Relaxed structures: Fm-3m Au(111) on Fm-3m HoN(100)

5 cells of Au(111) on 3 of HoN(100), with [1-21] along [001]; the film is strained by +0.0% and −3.8% in the plane and +2.6% along its normal. The learned potential PET-MAD placed the film on the substrate, for up to three pairs of terminations. DFT then relaxed up to 6 Å on each side of the interface, with the rest of the substrate held and the rest of the film rigid, and the same atoms of each slab alone.

The interface (Au25Ho30N30), relaxed in r2SCAN+rVV10:
85
Lattice="3.4255 3.4255 0 -6.8509 3.4255 0 0 0 48" pbc="T T F"
Ho -1.713 1.711 6.678
N -3.43 3.423 6.72
N -0.004 3.423 6.72
N 3.421 3.423 6.72
Ho -5.138 5.136 6.678
Ho -1.713 5.136 6.678
N -1.717 1.713 9.055
N 1.709 1.713 9.055
Ho -6.849 3.425 9.073
Ho -3.423 3.425 9.073
Ho 0.002 3.425 9.073
N -1.717 5.138 9.055
N 0 0 11.542
Ho -1.713 1.713 11.542
Ho 1.713 1.713 11.542
N -3.425 3.425 11.542
N 0 3.425 11.542
Ho -1.713 5.138 11.542
Ho 0 0 13.964
N -1.713 1.713 13.964
N 1.713 1.713 13.964
Ho -3.425 3.425 13.964
Ho 0 3.425 13.964
N -1.713 5.138 13.964
N 0 0 16.386
Ho -1.713 1.713 16.386
Ho 1.713 1.713 16.386
N -3.425 3.425 16.386
N 0 3.425 16.386
Ho -1.713 5.138 16.386
Ho 0 0 18.808
N -1.713 1.713 18.808
N 1.713 1.713 18.808
Ho -3.425 3.425 18.808
Ho 0 3.425 18.808
N -1.713 5.138 18.808
N 0 0 21.231
Ho -1.713 1.713 21.231
Ho 1.713 1.713 21.231
N -3.425 3.425 21.231
N 0 3.425 21.231
Ho -1.713 5.138 21.231
Ho 0 0 23.653
N -1.713 1.713 23.653
N 1.713 1.713 23.653
Ho -3.425 3.425 23.653
Ho 0 3.425 23.653
N -1.713 5.138 23.653
Ho -1.708 1.712 26.072
Ho 1.712 1.717 26.072
N -6.846 3.425 26.09
N -3.424 3.427 26.08
N -0.001 3.429 26.089
Ho -1.711 5.14 26.066
N -1.717 1.72 28.367
Ho -3.422 3.431 28.45
N -5.126 5.138 28.364
N -1.71 5.14 28.382
Ho -0.005 0.01 28.501
Ho 0.012 3.42 28.498
Au -1.659 5.16 30.752
Au -2.288 2.372 31.079
Au -4.457 4.503 31.108
Au 0.387 3.091 31.449
Au -0.304 0.335 31.457
Au -3.96 2.83 33.41
Au -1.248 3.566 33.685
Au -3.22 5.554 33.696
Au 0.903 1.477 33.792
Au 1.53 4.265 33.792
Au -0.673 2.006 36.125
Au 2.068 2.692 36.125
Au -5.468 3.377 36.125
Au -2.728 4.062 36.125
Au 0.012 4.747 36.125
Au -0.215 0.406 38.565
Au -2.27 2.461 38.565
Au 0.47 3.146 38.565
Au -4.325 4.516 38.565
Au -1.585 5.202 38.565
Au 0.932 1.556 41.068
Au -3.864 2.926 41.068
Au -1.124 3.611 41.068
Au 1.617 4.296 41.068
Au -3.179 5.666 41.068

The strained slab of Fm-3m Au(111) alone (Au25), relaxed in r2SCAN+rVV10:
25
Lattice="3.4255 3.4255 0 -6.8509 3.4255 0 0 0 23.04" pbc="T T F"
Au -0.291 0.341 6.632
Au -2.346 2.396 6.632
Au 0.394 3.081 6.632
Au -4.401 4.451 6.632
Au -1.661 5.136 6.633
Au 0.864 1.505 9.102
Au -3.932 2.875 9.103
Au -1.191 3.56 9.103
Au 1.549 4.245 9.102
Au -3.247 5.615 9.102
Au -0.712 1.993 11.521
Au 2.029 2.678 11.521
Au -5.507 3.363 11.521
Au -2.767 4.048 11.521
Au -0.027 4.734 11.521
Au -0.254 0.393 13.961
Au -2.309 2.448 13.961
Au 0.431 3.133 13.961
Au -4.364 4.503 13.961
Au -1.624 5.188 13.961
Au 0.893 1.542 16.465
Au -3.903 2.913 16.465
Au -1.163 3.598 16.465
Au 1.578 4.283 16.465
Au -3.218 5.653 16.465
